Relaxed surfaces of FeSe2 (Pnnm)

Miller indices refer to the conventional cell with roughly a = 4.8 Å, b = 5.7 Å, c = 3.6 Å. A slab's termination, or an adsorbate's site, needn't be the most stable one. Unless it was free, the lattice is the bulk crystal's, which may come from another functional.

A (101) slab (10 Fe and 20 Se atoms), relaxed in r2SCAN+rVV10:
30
Lattice="5.7392 0 0 0 5.9534 0 0 0 26.7848" pbc="T T F"
Se 4.967 0.127 7.129
Se 3.642 3.104 7.129
Fe 5.665 2.206 7.838
Fe 2.944 5.183 7.838
Se 2.105 1.426 8.219
Se 0.764 4.403 8.219
Se 4.975 2.156 9.96
Se 3.634 5.133 9.96
Fe 2.874 1.304 10.54
Fe 5.735 4.281 10.54
Se 0.757 0.495 11.144
Se 2.112 3.471 11.144
Se 3.618 1.283 12.781
Se 4.99 4.259 12.781
Fe 0 0.464 13.392
Fe 2.87 3.44 13.392
Se 0.749 2.621 14.004
Se 2.121 5.598 14.004
Se 4.982 0.433 15.641
Se 3.627 3.409 15.641
Fe 0.004 2.6 16.245
Fe 2.865 5.577 16.245
Se 2.106 1.748 16.825
Se 0.764 4.724 16.825
Se 4.975 2.478 18.566
Se 3.634 5.455 18.566
Fe 2.795 1.698 18.947
Fe 0.074 4.675 18.947
Se 0.772 0.8 19.656
Se 2.098 3.777 19.656

A (120) slab (20 Fe and 40 Se atoms), relaxed in r2SCAN+rVV10:
60
Lattice="7.137 0 0 0 11.1253 0 0 0 26.4314" pbc="T T F"
Se 1.784 9.466 7.723
Se 0.048 3.879 8.098
Se 3.52 3.879 8.098
Se 5.353 6.531 8.097
Se 1.784 6.59 8.127
Se 5.353 9.723 8.268
Se 3.64 1.422 8.378
Se 7.066 1.422 8.378
Fe 3.679 8.132 8.415
Fe 7.027 8.132 8.415
Fe 1.784 0.286 8.814
Fe 5.353 4.615 9.503
Fe 1.784 4.645 9.55
Se 3.58 7.944 10.633
Se 7.126 7.944 10.633
Se 5.353 10.688 10.623
Fe 0.022 1.132 10.737
Fe 3.546 1.132 10.737
Se 1.784 2.717 10.821
Se 5.353 2.684 10.8
Se 3.571 5.417 10.859
Se 7.134 5.417 10.859
Se 1.784 10.694 10.869
Fe 1.784 8.711 11.995
Fe 5.353 8.731 11.986
Se 0.004 0.916 13.095
Se 3.564 0.916 13.095
Se 5.353 3.657 13.148
Se 1.784 3.649 13.162
Fe 0 5.204 13.216
Fe 3.569 5.204 13.216
Se 1.784 6.751 13.283
Se 5.353 6.759 13.269
Se 3.573 9.492 13.337
Se 7.133 9.492 13.337
Fe 1.784 1.677 14.445
Fe 5.353 1.697 14.436
Se 0.003 4.991 15.573
Se 3.566 4.991 15.573
Se 1.784 7.724 15.631
Se 5.353 7.691 15.611
Se 5.353 10.839 15.563
Fe 3.591 9.276 15.695
Fe 7.115 9.276 15.695
Se 0.011 2.464 15.798
Se 3.557 2.464 15.798
Se 1.784 10.845 15.808
Fe 1.784 5.794 16.928
Fe 5.353 5.763 16.881
Fe 5.353 10.122 17.618
Fe 0.11 2.276 18.017
Fe 3.458 2.276 18.017
Se 0.071 8.986 18.053
Se 3.497 8.986 18.053
Se 1.784 0.685 18.164
Se 5.353 3.818 18.304
Se 1.784 3.877 18.335
Se 3.617 6.529 18.333
Se 7.089 6.529 18.333
Se 5.353 0.942 18.708

A (231) slab (16 Fe and 32 Se atoms), relaxed in r2SCAN+rVV10 with the first 19 atoms held:
48
Lattice="8.2693 0 0 -0.3338 8.5752 0 0 0 24.7118" pbc="T T F"
Se 5.727 8.085 10.261
Se 1.558 3.596 10.463
Se 7.614 2.379 10.559
Se 3.112 6.465 10.76
Fe 3.983 0.155 11.199
Fe 8.118 0.155 11.199
Se 4.521 2.42 11.638
Se 0.018 6.506 11.839
Se 6.075 5.289 11.935
Se 1.906 0.8 12.137
Fe 2.443 3.065 12.575
Fe 6.578 3.065 12.575
Se 2.981 5.33 13.014
Se 7.081 0.841 13.215
Se 4.535 8.2 13.311
Se 0.366 3.71 13.513
Fe 0.903 5.975 13.952
Fe 5.038 5.975 13.952
Se 1.441 8.24 14.39
Se 5.877 1.231 7.152
Se 0.508 2.351 7.533
Se 4.267 6.25 7.589
Se 2.045 5.159 7.707
Fe 4.538 8.304 8.444
Fe 6.739 3.039 8.507
Fe 2.499 2.974 8.556
Fe 7.402 0.766 8.735
Se 7.233 5.222 8.784
Se 3.037 0.786 9.094
Se 0.552 7.993 9.127
Se 4.633 3.602 9.328
Fe 1.054 5.797 9.828
Fe 5.146 5.874 9.763
Se 5.541 3.785 14.543
Se 3.349 2.493 14.621
Se 7.101 6.608 14.951
Fe 3.823 0.328 15.311
Fe 7.98 0.315 15.325
Se 0.245 2.551 15.792
Se 4.012 6.628 16.005
Se 1.818 5.41 16.09
Se 5.882 0.973 16.376
Fe 2.421 3.144 16.53
Fe 6.311 3.332 16.577
Se 7.161 5.363 17.083
Se 2.739 0.897 17.423
Se 0.237 8.503 17.436
Se 4.326 3.676 17.533

A (130) slab (24 Fe and 48 Se atoms), relaxed in r2SCAN+rVV10:
72
Lattice="7.137 0 0 0 15.405 0 0 0 24.792" pbc="T T F"
Se 1.865 13.795 7.16
Se 5.282 13.778 7.152
Se 0.015 11.062 7.523
Se 3.552 11.118 7.571
Se 1.776 5.865 8.083
Se 3.732 8.728 8.191
Se 6.972 8.704 8.191
Fe 0 13.976 8.249
Se 5.35 5.867 8.583
Se 1.799 2.826 8.827
Fe 1.768 12.106 8.806
Fe 5.368 12.095 8.806
Se 5.317 2.966 8.863
Fe 1.788 7.996 8.938
Fe 0.077 4.447 8.971
Fe 3.475 4.487 8.989
Se 3.569 0.181 9.356
Se 7.121 0.424 9.384
Se 3.57 13.171 10.014
Se 0.002 12.862 10.14
Se 1.805 10.351 10.375
Se 5.332 10.37 10.427
Fe 1.794 1.135 10.612
Fe 5.338 1.159 10.602
Fe 3.576 8.819 10.592
Fe 7.131 8.834 10.598
Se 5.356 7.266 10.742
Se 1.78 7.363 11.023
Se 0.023 4.606 11.166
Se 3.539 4.61 11.176
Se 0.018 2.144 11.813
Se 3.55 2.116 11.805
Se 1.762 14.818 12.173
Se 5.374 14.819 12.16
Fe 1.781 5.562 12.41
Fe 5.35 5.567 12.382
Fe 0 13.251 12.398
Fe 3.568 13.283 12.394
Se 1.805 11.714 12.632
Se 5.33 11.716 12.619
Se 3.587 8.984 12.979
Se 7.118 9.013 12.987
Se 3.591 6.522 13.626
Se 7.107 6.519 13.616
Se 5.348 3.766 13.769
Se 1.788 3.862 14.05
Fe 0.008 2.31 14.2
Fe 3.562 2.295 14.194
Fe 1.769 9.969 14.19
Fe 5.362 9.994 14.18
Se 1.764 0.759 14.365
Se 5.373 0.777 14.417
Se 3.571 13.672 14.652
Se 0.002 13.363 14.778
Se 3.553 10.705 15.408
Se 0.001 10.947 15.436
Fe 7.044 6.642 15.803
Fe 3.645 6.682 15.821
Fe 5.357 3.132 15.854
Se 1.749 8.163 15.929
Se 5.367 8.303 15.965
Fe 1.799 14.439 15.986
Fe 5.336 14.427 15.986
Se 1.782 5.262 16.209
Fe 3.568 12.558 16.543
Se 0.164 2.401 16.601
Se 3.404 2.425 16.601
Se 5.345 5.264 16.709
Se 7.121 0.011 17.221
Se 3.583 0.067 17.269
Se 5.434 12.739 17.632
Se 1.713 12.756 17.64

A (231) slab (32 Fe and 64 Se atoms), relaxed in r2SCAN+rVV10 with the first 36 atoms held:
96
Lattice="8.5817 0 0 0.6433 16.526 0 0 0 25.1505" pbc="T T F"
Se 2.403 0.562 10.559
Se 2.725 8.825 10.559
Se 6.661 4.902 10.76
Se 6.983 13.165 10.76
Fe 0.161 0.145 11.199
Fe 0.322 4.277 11.199
Fe 0.482 8.408 11.199
Fe 0.643 12.54 11.199
Se 2.564 3.652 11.638
Se 2.886 11.915 11.638
Se 6.822 7.992 11.839
Se 7.144 16.255 11.839
Se 5.371 1.987 11.935
Se 5.692 10.25 11.935
Se 1.047 6.327 12.137
Se 1.369 14.59 12.137
Fe 3.129 1.571 12.575
Fe 3.289 5.702 12.575
Fe 3.45 9.834 12.575
Fe 3.611 13.965 12.575
Se 5.532 5.077 13.014
Se 5.853 13.34 13.014
Se 0.886 1.154 13.215
Se 1.208 9.417 13.215
Se 8.339 3.413 13.311
Se 8.66 11.676 13.311
Se 4.015 7.753 13.513
Se 4.337 16.016 13.513
Fe 6.096 2.997 13.952
Fe 6.257 7.128 13.952
Fe 6.418 11.26 13.952
Fe 6.579 15.391 13.952
Se 8.499 6.503 14.39
Se 8.821 14.766 14.39
Se 3.854 2.58 14.592
Se 4.176 10.843 14.592
Se 1.337 2.354 7.174
Se 2.859 7.617 7.525
Se 6.476 3.717 7.649
Se 2.946 15.917 7.609
Se 5.484 5.998 7.726
Se 6.694 12.016 7.725
Se 5.712 14.2 7.741
Se 1.226 10.559 8.085
Fe 3.089 1.395 8.528
Fe 3.191 9.557 8.527
Fe 8.485 3.348 8.59
Fe 3.258 5.649 8.57
Fe 3.485 13.905 8.611
Se 5.588 9.09 8.711
Se 5.262 0.819 8.771
Fe 0.713 0.88 8.76
Se 1.262 13.35 9.032
Se 0.978 5.25 9.135
Se 8.335 7.453 9.12
Se 8.664 15.59 9.19
Se 3.756 3.484 9.34
Se 4.056 11.73 9.34
Fe 6.006 2.886 9.802
Fe 6.109 6.967 9.845
Fe 6.254 11.139 9.829
Fe 6.408 15.258 9.834
Se 8.516 10.499 10.218
Se 8.137 2.15 10.388
Se 3.916 6.589 10.506
Se 4.222 14.799 10.494
Se 2.983 13.087 14.641
Se 2.664 4.844 14.658
Se 7.005 9.237 14.752
Se 6.692 0.871 14.874
Fe 0.35 0.293 15.298
Fe 0.505 4.429 15.337
Fe 0.781 12.709 15.307
Fe 0.582 8.535 15.351
Se 2.828 7.973 15.798
Se 3.212 16.21 15.798
Se 6.78 3.905 16.022
Se 5.553 6.205 16.039
Se 7.125 12.278 16.016
Se 5.968 14.455 16.044
Se 1.059 2.325 16.44
Se 1.282 10.617 16.435
Fe 6.761 8.001 16.527
Fe 3.708 13.995 16.547
Fe 3.298 5.831 16.58
Fe 3.603 10.129 16.642
Fe 3.443 1.807 16.658
Se 5.484 0.843 17.132
Se 1.088 5.456 17.431
Se 1.42 13.761 17.404
Se 8.76 7.754 17.532
Se 0.642 16.015 17.464
Se 4.088 12.095 17.598
Fe 5.707 2.917 17.728
Se 3.747 3.887 17.716
Se 5.31 9.101 17.685

A (231) slab (32 Fe and 64 Se atoms), relaxed in r2SCAN+rVV10 with the first 36 atoms held:
96
Lattice="8.5817 0 0 0.6433 16.526 0 0 0 25.1505" pbc="T T F"
Se 2.403 0.562 10.559
Se 2.725 8.825 10.559
Se 6.661 4.902 10.76
Se 6.983 13.165 10.76
Fe 0.161 0.145 11.199
Fe 0.322 4.277 11.199
Fe 0.482 8.408 11.199
Fe 0.643 12.54 11.199
Se 2.564 3.652 11.638
Se 2.886 11.915 11.638
Se 6.822 7.992 11.839
Se 7.144 16.255 11.839
Se 5.371 1.987 11.935
Se 5.692 10.25 11.935
Se 1.047 6.327 12.137
Se 1.369 14.59 12.137
Fe 3.129 1.571 12.575
Fe 3.289 5.702 12.575
Fe 3.45 9.834 12.575
Fe 3.611 13.965 12.575
Se 5.532 5.077 13.014
Se 5.853 13.34 13.014
Se 0.886 1.154 13.215
Se 1.208 9.417 13.215
Se 8.339 3.413 13.311
Se 8.66 11.676 13.311
Se 4.015 7.753 13.513
Se 4.337 16.016 13.513
Fe 6.096 2.997 13.952
Fe 6.257 7.128 13.952
Fe 6.418 11.26 13.952
Fe 6.579 15.391 13.952
Se 8.499 6.503 14.39
Se 8.821 14.766 14.39
Se 3.854 2.58 14.592
Se 4.176 10.843 14.592
Se 1.331 2.354 7.192
Se 2.854 7.617 7.523
Se 6.47 3.715 7.641
Se 2.961 15.92 7.603
Se 5.481 5.999 7.721
Se 6.683 12.002 7.717
Se 5.718 14.192 7.73
Se 1.208 10.537 8.074
Fe 3.1 1.403 8.529
Fe 3.188 9.562 8.527
Fe 8.476 3.366 8.58
Fe 3.258 5.654 8.568
Fe 3.494 13.907 8.616
Se 5.573 9.087 8.725
Se 5.266 0.812 8.784
Fe 0.753 0.859 8.767
Se 1.273 13.371 9.039
Se 0.978 5.251 9.132
Se 8.338 7.455 9.122
Se 8.658 15.599 9.177
Se 3.757 3.493 9.342
Se 4.051 11.731 9.342
Fe 5.999 2.881 9.799
Fe 6.107 6.972 9.84
Fe 6.257 11.138 9.823
Fe 6.402 15.252 9.836
Se 8.518 10.499 10.213
Se 8.142 2.158 10.382
Se 3.914 6.588 10.507
Se 4.219 14.803 10.499
Se 2.99 13.085 14.635
Se 2.679 4.841 14.667
Se 7.01 9.235 14.752
Se 6.662 0.889 14.914
Fe 0.326 0.28 15.308
Fe 0.492 4.444 15.332
Fe 0.795 12.7 15.313
Fe 0.585 8.537 15.36
Se 2.842 7.953 15.811
Se 3.208 16.191 15.783
Se 6.836 3.955 15.965
Se 5.571 6.199 16.031
Se 7.111 12.288 16.012
Se 5.98 14.468 16.063
Se 1.021 2.331 16.436
Se 1.311 10.615 16.385
Fe 6.792 7.99 16.527
Fe 3.706 13.987 16.535
Fe 3.307 1.768 16.594
Fe 3.344 5.807 16.596
Fe 3.608 10.121 16.644
Se 5.456 1.097 17.194
Se 1.138 5.423 17.425
Se 1.431 13.765 17.42
Se 9.155 15.982 17.432
Se 8.785 7.717 17.537
Se 4.1 12.096 17.608
Se 3.901 3.81 17.72
Se 5.346 9.123 17.656
Fe 6.031 3.125 17.844

A (121) slab (12 Fe and 24 Se atoms), relaxed in r2SCAN+rVV10:
36
Lattice="5.9534 0 0 -1.6754 8.0978 0 0 0 26.389" pbc="T T F"
Se -0.274 5.849 7.222
Se 2.904 7.103 7.964
Se 3.006 0.855 8.145
Fe -0.798 7.918 8.28
Fe -0.388 4.028 8.477
Se 3.388 4.136 8.925
Se 0.096 1.87 9.128
Fe 3.891 2.117 10.056
Se 0.711 5.103 10.142
Fe 2.905 6.108 10.174
Se -0.886 7.013 10.331
Se 1.692 2.142 11.118
Se 2.154 8.053 11.181
Se 4.633 3.143 12.045
Fe 1.69 0.043 12.183
Fe 0.837 4.059 12.208
Se 2.985 5.051 12.27
Se 5.457 0.153 13.118
Se 0.033 6.004 13.271
Se 2.505 1.106 14.119
Fe 4.652 2.098 14.181
Fe 3.8 6.115 14.206
Se 0.856 3.015 14.344
Se 1.66 6.202 15.208
Se 3.798 4.015 15.271
Se -1.253 7.242 16.058
Fe 2.585 0.05 16.215
Se 4.778 1.054 16.247
Fe 1.599 4.04 16.333
Se -0.56 4.288 17.261
Se 2.101 2.021 17.464
Fe -0.075 2.129 17.912
Fe 4.612 6.337 18.109
Se 2.484 5.302 18.244
Se 0.911 7.152 18.425
Se 5.764 0.308 19.167

A (221) slab (14 Fe and 28 Se atoms), relaxed in r2SCAN+rVV10 with the first 15 atoms held:
42
Lattice="7.4596 0 0 3.0442 8.0236 0 0 0 25.284" pbc="T T F"
Se 5.865 0.173 10.638
Se 0.981 2.198 10.601
Fe 3.73 7.936 11.146
Se 3.434 5.649 11.692
Se 6.01 7.674 11.655
Fe 4.415 1.499 11.962
Se 8.441 5.372 12.232
Se 5.865 3.347 12.268
Fe 8.145 3.086 12.777
Se 0.39 0.8 13.322
Se 2.966 2.825 13.286
Fe 4.415 4.673 13.592
Se 5.397 0.523 13.862
Se 5.865 6.522 13.899
Fe 8.145 6.26 14.408
Se 4.085 4.031 7.251
Se 1.617 1.8 7.459
Fe 3.895 1.973 8.055
Se 6.841 7.478 8.132
Se 6.087 1.427 8.31
Fe 7.586 3.11 8.788
Se 8.875 4.995 8.813
Se 3.72 7.007 8.957
Fe 2.258 0.499 9.29
Fe 3.775 4.711 9.45
Se 6.059 4.547 9.915
Se 3.556 2.513 10.158
Fe 7.455 6.433 10.232
Se 7.847 3.992 14.945
Se 2.947 5.99 14.949
Fe 4.426 7.821 15.208
Se 5.376 3.673 15.433
Se 2.836 1.657 15.603
Fe 5.157 1.412 16.056
Se 7.449 1.104 16.515
Se 7.858 7.106 16.632
Fe 1.257 3.02 16.779
Se 5.465 6.791 17.127
Se 2.825 4.723 17.181
Fe 5.049 4.558 17.447
Se 5.13 2.347 18.308
Se 7.11 3.78 18.3

A (140) slab (32 Fe and 64 Se atoms), relaxed in r2SCAN+rVV10:
96
Lattice="7.137 0 0 0 19.9066 0 0 0 25.1309" pbc="T T F"
Se 0.028 5.081 7.291
Se 3.541 5.081 7.291
Se 1.784 15.07 7.381
Se 5.353 15.349 7.366
Fe 3.756 13.729 7.927
Fe 6.95 13.729 7.927
Se 5.353 12.015 7.961
Se 1.784 12.184 7.951
Se 3.647 2.621 8.072
Se 7.058 2.621 8.072
Se 1.784 19.459 8.305
Fe 1.784 5.992 8.53
Fe 5.353 5.976 8.516
Se 0.01 9.464 8.601
Se 3.558 9.464 8.601
Fe 1.784 1.75 8.823
Se 5.353 19.671 8.759
Fe 3.573 18.219 9.227
Fe 7.133 18.219 9.227
Se 1.784 16.645 9.392
Se 0 7.186 9.545
Se 3.569 7.186 9.545
Se 5.353 16.727 9.492
Fe 5.353 10.543 9.801
Fe 1.784 10.582 9.787
Se 3.594 14.03 10.122
Se 7.112 14.03 10.122
Se 1.784 4.484 10.164
Se 5.353 4.461 10.16
Fe 0.007 2.928 10.454
Fe 3.562 2.928 10.454
Se 5.353 1.368 10.739
Se 3.572 11.63 10.914
Se 7.134 11.63 10.914
Se 1.784 1.45 10.981
Fe 1.784 15.114 11.199
Fe 5.353 15.133 11.229
Se 0.017 18.612 11.441
Se 3.551 18.612 11.441
Se 1.784 9.017 11.543
Se 5.353 9.007 11.554
Fe 3.57 7.502 11.895
Fe 7.136 7.502 11.895
Se 1.784 5.989 12.204
Se 5.353 5.987 12.211
Se 0.021 16.203 12.324
Se 3.548 16.203 12.324
Fe 5.353 19.712 12.547
Fe 1.784 19.701 12.584
Se 3.589 3.303 12.807
Se 7.117 3.303 12.807
Se 1.784 13.519 12.92
Se 5.353 13.516 12.927
Fe 0.001 12.004 13.236
Fe 3.567 12.004 13.236
Se 1.784 10.499 13.577
Se 5.353 10.489 13.588
Se 3.586 0.893 13.69
Se 7.12 0.893 13.69
Fe 1.784 4.373 13.901
Fe 5.353 4.392 13.932
Se 5.353 18.056 14.15
Se 0.004 7.876 14.217
Se 3.565 7.876 14.217
Se 1.784 18.138 14.392
Fe 3.575 16.578 14.677
Fe 7.13 16.578 14.677
Se 0.025 5.476 15.009
Se 3.543 5.476 15.009
Se 1.784 15.045 14.971
Se 5.353 15.022 14.967
Fe 5.353 8.924 15.344
Fe 1.784 8.962 15.33
Se 1.784 2.779 15.639
Se 0 12.32 15.586
Se 3.568 12.32 15.586
Se 5.353 2.86 15.738
Fe 0.004 1.287 15.904
Fe 3.564 1.287 15.904
Fe 5.353 17.756 16.308
Se 1.784 19.742 16.372
Se 3.579 10.042 16.529
Se 7.127 10.042 16.529
Fe 1.784 13.53 16.615
Fe 5.353 13.514 16.601
Se 5.353 0.046 16.826
Se 0.079 16.884 17.059
Se 3.49 16.884 17.059
Fe 0.187 5.777 17.204
Fe 3.381 5.777 17.204
Se 5.353 7.322 17.18
Se 1.784 7.491 17.17
Se 1.784 4.157 17.765
Se 5.353 4.436 17.75
Se 3.596 14.425 17.839
Se 7.109 14.425 17.839

A (210) slab (20 Fe and 40 Se atoms), relaxed in r2SCAN+rVV10:
60
Lattice="7.137 0 0 0 12.4282 0 0 0 25.1428" pbc="T T F"
Se 1.247 1.82 7.04
Se 5.89 1.82 7.04
Se 0 8.687 7.562
Se 3.569 8.701 7.585
Se 1.781 5.856 8.263
Se 5.356 5.856 8.263
Fe 1.587 3.631 8.364
Fe 5.55 3.631 8.364
Se 0 10.819 8.723
Se 3.569 10.809 8.727
Fe 0 1.418 8.966
Fe 3.569 7.115 9.261
Fe 0 7.152 9.277
Se 3.569 3.322 9.556
Se 0 3.469 9.9
Se 1.786 8.337 10.258
Se 5.351 8.337 10.258
Se 1.713 0.574 10.397
Se 5.424 0.574 10.397
Fe 1.761 10.649 10.39
Fe 5.376 10.649 10.39
Se 3.569 5.543 11.001
Se 0 5.698 11.115
Fe 3.569 1.845 11.379
Fe 0 1.787 11.518
Se 3.569 10.546 11.88
Se 0 10.495 11.963
Se 1.794 3.026 12.417
Se 5.343 3.026 12.417
Fe 1.784 5.391 12.571
Fe 5.353 5.391 12.571
Se 1.775 7.756 12.726
Se 5.362 7.756 12.726
Se 3.569 0.287 13.179
Se 0 0.236 13.262
Fe 3.569 8.995 13.625
Fe 0 8.937 13.763
Se 3.569 5.084 14.028
Se 0 5.239 14.142
Se 1.855 10.208 14.746
Se 5.282 10.208 14.746
Fe 1.807 0.133 14.753
Fe 5.33 0.133 14.753
Se 1.782 2.445 14.885
Se 5.355 2.445 14.885
Se 3.569 7.313 15.242
Se 0 7.46 15.586
Fe 3.569 3.63 15.865
Fe 0 3.667 15.882
Fe 3.569 9.364 16.177
Se 0 12.401 16.416
Se 3.569 12.391 16.42
Fe 1.981 7.151 16.779
Fe 5.156 7.151 16.779
Se 1.788 4.926 16.88
Se 5.349 4.926 16.88
Se 0 2.081 17.558
Se 3.569 2.095 17.581
Se 2.322 8.962 18.103
Se 4.816 8.962 18.103

A (221) slab (28 Fe and 56 Se atoms), relaxed in r2SCAN+rVV10:
84
Lattice="8.5817 0 0 3.2894 13.9491 0 0 0 25.554" pbc="T T F"
Se 4.723 11.234 7.114
Se 7.101 4.019 7.527
Se 3.666 5.76 7.531
Se 9.735 12.692 7.467
Se 2.623 2.595 7.939
Se 8.58 9.533 7.979
Se 5.453 0.992 8.05
Se 2.794 7.912 8.056
Fe 9.107 3.524 8.224
Fe 6.521 10.517 8.161
Fe 3.159 12.187 8.345
Fe 3.223 0.511 8.805
Fe 9.13 7.48 8.861
Se 6.905 6.919 9.22
Se 9.674 5.335 9.338
Se 7.049 12.308 9.285
Se 4.287 13.88 9.257
Fe 3.216 4.476 9.443
Fe 9.2 11.466 9.438
Se 5.571 3.824 9.683
Se 8.36 2.15 9.824
Se 5.753 9.104 9.755
Se 2.857 10.687 9.908
Fe 6.09 1.574 10.297
Fe 3.444 8.517 10.318
Se 4.03 6.299 10.779
Se 9.961 13.305 10.796
Se 3.88 1.074 10.889
Se 9.814 8.032 10.908
Fe 6.257 5.628 11.12
Fe 3.608 12.602 11.15
Se 2.722 3.244 11.397
Se 8.643 10.226 11.397
Se 8.481 4.93 11.507
Se 5.849 11.901 11.497
Fe 9.07 2.695 11.991
Fe 6.421 9.678 11.976
Se 1.049 0.476 12.489
Se 6.814 2.169 12.485
Se 6.968 7.456 12.483
Se 4.194 9.13 12.519
Fe 9.225 6.756 12.777
Fe 6.579 13.73 12.777
Se 5.674 4.381 13.035
Se 2.9 6.056 13.071
Se 3.054 11.343 13.069
Se 8.82 13.036 13.065
Fe 3.447 3.833 13.578
Fe 9.38 10.816 13.563
Se 9.969 8.582 14.047
Se 4.019 1.611 14.057
Se 1.226 3.286 14.157
Se 7.146 10.268 14.157
Fe 6.26 0.91 14.404
Fe 3.611 7.884 14.434
Se 8.636 5.48 14.646
Se 5.988 12.437 14.665
Se 8.489 0.207 14.758
Se 5.838 7.213 14.775
Fe 6.424 4.995 15.236
Fe 3.779 11.938 15.257
Se 7.012 2.825 15.646
Se 10.09 11.362 15.73
Se 4.116 4.408 15.799
Se 4.297 9.688 15.871
Fe 0.668 2.046 16.116
Fe 6.653 9.036 16.111
Se 8.776 8.177 16.216
Se 2.819 1.204 16.269
Se 2.963 6.592 16.334
Se 8.871 13.581 16.297
Fe 9.32 6.032 16.693
Fe 6.645 13 16.749
Fe 6.71 1.325 17.209
Fe 9.343 9.988 17.33
Fe 3.347 2.995 17.393
Se 7.074 5.6 17.498
Se 4.415 12.52 17.504
Se 1.289 3.979 17.575
Se 7.245 10.917 17.615
Se 6.203 7.752 18.023
Se 2.767 9.493 18.027
Se 8.715 0.819 18.087
Se 5.146 2.278 18.44

A (231) slab (16 Fe and 32 Se atoms), relaxed in r2SCAN+rVV10:
48
Lattice="8.2693 0 0 -0.3338 8.5752 0 0 0 25.6495" pbc="T T F"
Se 5.95 0.226 7.027
Se 7.394 2.257 7.2
Fe 8.012 0.223 8.239
Fe 4.014 0.602 8.232
Se 4.521 2.733 8.395
Se -0.105 6.595 8.63
Se 6.073 5.373 8.659
Se 1.815 0.807 8.954
Fe 6.62 3.1 9.345
Fe 2.548 2.959 9.473
Se 2.947 5.313 9.703
Se 7.038 0.895 10.124
Se 4.479 8.239 10.133
Se 0.409 3.719 10.231
Fe 0.897 5.971 10.742
Fe 5.019 5.981 10.729
Se 1.428 8.208 11.238
Se 5.581 3.794 11.374
Se 3.355 2.523 11.503
Se 7.082 6.611 11.695
Fe 3.817 0.307 12.159
Fe 7.95 0.299 12.174
Se 0.251 2.577 12.547
Se 3.998 6.655 12.782
Se 1.791 5.451 12.868
Se 5.873 0.953 13.102
Fe 2.306 3.224 13.49
Fe 6.443 3.231 13.476
Se 6.977 5.495 13.955
Se 2.769 1.007 14.146
Se 0.209 8.312 14.276
Se 4.361 3.897 14.411
Fe 0.771 6.124 14.921
Fe 4.893 6.135 14.908
Se 5.381 8.387 15.418
Se 7.355 2.636 15.525
Se 1.311 3.866 15.516
Se 2.842 6.792 15.947
Fe 3.576 0.571 16.177
Fe 7.772 0.43 16.305
Se 4.308 2.723 16.696
Se 5.895 5.511 17.019
Se 7.986 6.733 16.99
Se 1.602 0.797 17.254
Fe 2.11 2.928 17.417
Fe 6.38 3.308 17.41
Se 6.999 1.273 18.449
Se 0.174 3.304 18.623
